Relaxed structures from a DFT study of the etch step *Zr + *OH + HF(g) + HF(g) → *Zr-F + HF(g) + H2O(g) (HF turning OH into H2O, with a second HF as the proton's relay) on hydroxylated monoclinic ZrO2(-111), with 4.5 bridging OH per nm²

They can include metastable forms and reference structures, such as a clean host or a free molecule. Learned potentials proposed many of the starting structures, and made any amorphous part.

A slab (F2H14O78Zr36), relaxed in r2SCAN+rVV10 with the first 45 atoms held:
130
Lattice="11.9703 0 0 -4.9808 11.1149 0 0 0 27.5" pbc="T T F"
H 0.136 2.003 6.001
H 6.455 5.707 6.001
H 0.808 9.414 6
H 7.439 2.711 6.131
H 1.79 6.416 6.131
H -3.862 10.115 6.135
O -0.314 2.757 6.399
O 6.005 6.461 6.4
O 0.357 10.167 6.4
O 7.946 3.331 6.665
O 2.297 7.037 6.664
O -3.355 10.739 6.665
O 10.665 0.424 7.316
O 5.014 4.129 7.315
O -0.636 7.834 7.316
O 4.149 0.677 7.63
O 8.146 0.699 7.563
Zr 9.684 2.355 7.648
O -1.501 4.382 7.631
O 2.496 4.404 7.561
Zr 4.033 6.059 7.648
O -3.155 8.109 7.562
O 4.819 8.087 7.63
Zr -1.617 9.764 7.647
Zr 3.741 2.632 8.046
Zr -1.91 6.337 8.046
Zr 4.411 10.042 8.046
Zr 6.226 0.108 8.101
Zr 0.575 3.813 8.1
Zr 6.894 7.518 8.101
O 1.751 2.014 8.175
O 8.07 5.719 8.178
O 2.42 9.424 8.178
Zr 0.501 0.4 8.405
Zr 6.821 4.106 8.405
Zr 1.17 7.811 8.405
O 5.89 2.14 8.743
O 0.24 5.845 8.743
O 6.559 9.55 8.743
O -0.659 2.231 9.026
O 5.661 5.936 9.027
O 0.01 9.641 9.027
O 8.57 3.07 9.241
O 2.919 6.775 9.241
O -2.731 10.48 9.241
O 3.802 3.01 9.987
O -1.852 6.721 9.992
O 4.468 10.427 9.995
O 6.695 0.197 10.327
O 1.029 3.905 10.314
O 7.356 7.611 10.323
O 0.238 0.314 10.544
O 6.56 4.015 10.545
O 0.911 7.726 10.547
Zr 5.568 2.026 10.846
Zr -0.099 5.745 10.862
Zr 6.221 9.447 10.861
O 4.251 0.463 11.003
O -1.411 4.17 11.009
O 4.915 7.872 11.007
Zr -0.287 2.345 11.164
Zr 6.042 6.052 11.165
Zr 0.391 9.752 11.174
Zr -2.68 10.964 11.24
Zr 8.615 3.561 11.255
Zr 2.971 7.253 11.254
O 9.741 1.733 11.418
O 4.095 5.427 11.41
O -1.551 9.14 11.415
Zr 8.444 0.153 11.61
Zr 2.776 3.867 11.57
Zr -2.861 7.56 11.6
O 1.777 1.882 11.854
O 8.084 5.586 11.876
O 2.458 9.277 11.877
O 7.307 1.992 12.128
O 1.659 5.692 12.1
O -3.983 9.403 12.101
O 4.538 2.87 12.447
O -1.124 6.568 12.474
O 5.198 10.278 12.474
O -0.199 2.865 13.193
O 6.081 6.528 13.198
O 0.478 10.261 13.203
O 2.686 0.013 13.362
O 8.965 3.704 13.384
O 3.36 7.366 13.385
O 8.07 0.02 13.723
O 2.44 3.745 13.674
O -3.235 7.448 13.702
Zr 1.527 1.776 13.969
Zr 7.823 5.498 14.024
Zr 2.22 9.155 13.986
O 0.265 0.182 14.12
O 0.936 7.567 14.129
Zr 7.74 2.079 14.316
O 6.573 3.867 14.288
Zr 2.086 5.773 14.313
Zr -3.573 9.497 14.282
Zr 4.582 3.263 14.384
Zr -1.056 6.994 14.452
Zr 5.262 10.688 14.455
O 9.809 1.571 14.628
O -1.49 8.981 14.626
Zr -1.398 3.583 14.732
Zr -0.723 10.982 14.731
O 4.172 5.216 14.785
Zr 4.957 7.245 14.788
O 6.502 8.893 14.837
O 5.813 1.448 14.875
O 0.189 5.147 14.853
O 3.279 1.78 15.13
O -2.349 5.477 15.127
O 3.972 9.157 15.138
O 0.217 2.363 15.843
O 6.688 6.27 15.77
O 0.892 9.755 15.851
O 8.677 3.108 16.021
O 2.954 6.824 16.01
O -2.658 10.519 15.99
H -0.427 1.167 16.317
H 7.199 6.891 16.3
H 0.242 8.568 16.321
H 1.863 0.107 16.46
H 0.697 2.848 16.524
H 8.232 3.847 16.452
H 2.486 7.534 16.461
H 1.375 10.232 16.535
F 11.107 0.277 16.561
F -0.203 7.68 16.563
